Relaxed structures: CoSi2 on InAs(001)

The contact is strained to fit the semiconductor's face, in one or more orientations, and the learned potential PET-MAD chose the terminations. DFT then relaxed each cell, with the semiconductor's middle held.

A periodic cell with two interfaces (As28Co32In28Si50), relaxed in r2SCAN:
138
Lattice="8.6379 0 0 0 8.6379 0 -1.0929 -2.064 34.3758" pbc="T T T"
In 2.16 2.16 0.763
In 6.478 2.16 0.763
In 2.16 6.478 0.763
In 6.478 6.478 0.763
As 2.16 0 2.291
As 6.478 0 2.291
As 2.16 4.319 2.291
As 6.478 4.319 2.291
In 0 0 3.817
In 4.319 0 3.817
In 0 4.319 3.817
In 4.319 4.319 3.817
As 0 2.16 5.344
As 4.319 2.16 5.344
As 0 6.478 5.344
As 4.319 6.478 5.344
In 2.148 7.335 6.717
In 6.499 2.598 6.826
In 6.481 6.077 6.79
In 2.17 1.698 6.871
In 1.66 3.55 9.034
In 7.457 4.409 9.097
In 4.324 4.862 9.25
As 2.057 6.483 9.259
In 6.103 7.436 9.258
As 0.535 0.85 9.404
As 3.774 0.629 9.457
As 6.121 1.726 9.518
Co 3.863 7.19 10.727
Co 0.63 5.36 10.797
Co 7.495 0.237 10.856
Co 2.236 1.722 10.893
Co 5.736 3.592 10.925
Co 1.328 7.909 10.925
Si 1.417 3.578 12.043
Si 5.697 -0.723 12.088
Si 3.945 2.747 12.098
Si 7.487 4.499 12.08
Si 4.81 5.377 12.073
Si 8.202 7.018 12.079
Si 3.184 0.163 12.184
Si 0.512 1.093 12.188
Si 6.561 1.866 12.175
Si 2.313 6.152 12.155
Co 1.389 -0.722 13.422
Co 4.853 1.008 13.45
Co -0.354 2.77 13.419
Co 3.1 4.474 13.432
Co 6.549 6.195 13.408
Si 5.707 -0.719 14.704
Si 3.099 0.133 14.726
Si 0.532 1.011 14.713
Si 6.575 1.885 14.726
Si 3.992 2.751 14.695
Si 1.382 3.61 14.691
Si 7.423 4.496 14.696
Si 4.836 5.325 14.692
Si 2.24 6.208 14.719
Si -0.337 7.053 14.693
Co 7.443 0.147 15.995
Co 2.258 1.885 15.985
Co 5.712 3.609 16.002
Co 0.521 5.33 16.002
Co 3.981 7.058 15.999
Si 5.715 -0.715 17.272
Si 3.12 0.155 17.279
Si 0.53 1.018 17.275
Si 6.581 1.883 17.278
Si 3.977 2.741 17.273
Si 1.399 3.607 17.271
Si 7.439 4.465 17.279
Si 4.845 5.336 17.273
Si 2.252 6.191 17.278
Si -0.337 7.062 17.275
Co 1.4 -0.709 18.548
Co 4.843 1.014 18.547
Co -0.322 2.743 18.565
Co 3.127 4.472 18.565
Co 6.572 6.197 18.563
Si 5.696 -0.702 19.841
Si 0.538 1.002 19.845
Si 6.574 1.883 19.84
Si 1.424 3.57 19.845
Si 4.824 5.373 19.842
Si -0.322 7.046 19.841
Si 3.124 0.152 19.865
Si 3.983 2.735 19.861
Si 7.446 4.472 19.863
Si 2.254 6.206 19.86
Co 7.442 0.142 21.093
Co 5.7 3.632 21.102
Co 0.56 5.303 21.115
Co 2.282 1.843 21.163
Co 3.946 7.097 21.165
Si 5.584 -0.626 22.388
Si 0.645 0.936 22.395
Si 6.543 1.961 22.378
Si 3.981 2.745 22.444
Si 1.342 3.562 22.41
Si 4.902 5.369 22.385
Si -0.284 6.972 22.396
Si 7.449 4.461 22.477
Si 2.248 6.239 22.468
Si 3.108 0.146 22.664
Co 7.441 0.154 23.565
Co 3.107 4.49 23.646
Co 6.578 6.372 23.63
Co -0.334 2.562 23.691
Co 4.954 1.122 23.782
Co 1.241 -0.812 23.857
As 1.293 3.718 24.875
As 4.952 5.243 24.85
As 5.836 -0.623 25.111
As 0.214 0.865 25.266
In 6.398 2.839 25.481
In -0.352 6.315 25.733
In 3.421 2.19 25.824
In 2.766 6.634 25.838
As 7.64 -0.082 27.405
As 3.218 0.091 27.507
As 3.208 4.422 27.535
As 7.515 4.352 27.468
In 1.067 0.096 29.031
In 5.385 0.096 29.031
In 1.067 4.414 29.031
In 5.385 4.414 29.031
As 1.067 2.255 30.558
As 5.385 2.255 30.558
As 1.067 6.574 30.558
As 5.385 6.574 30.558
In 3.226 2.255 32.085
In 7.545 2.255 32.085
In 3.226 6.574 32.085
In 7.545 6.574 32.085
As 3.226 0.096 33.612
As 7.545 0.096 33.612
As 3.226 4.414 33.612
As 7.545 4.414 33.612
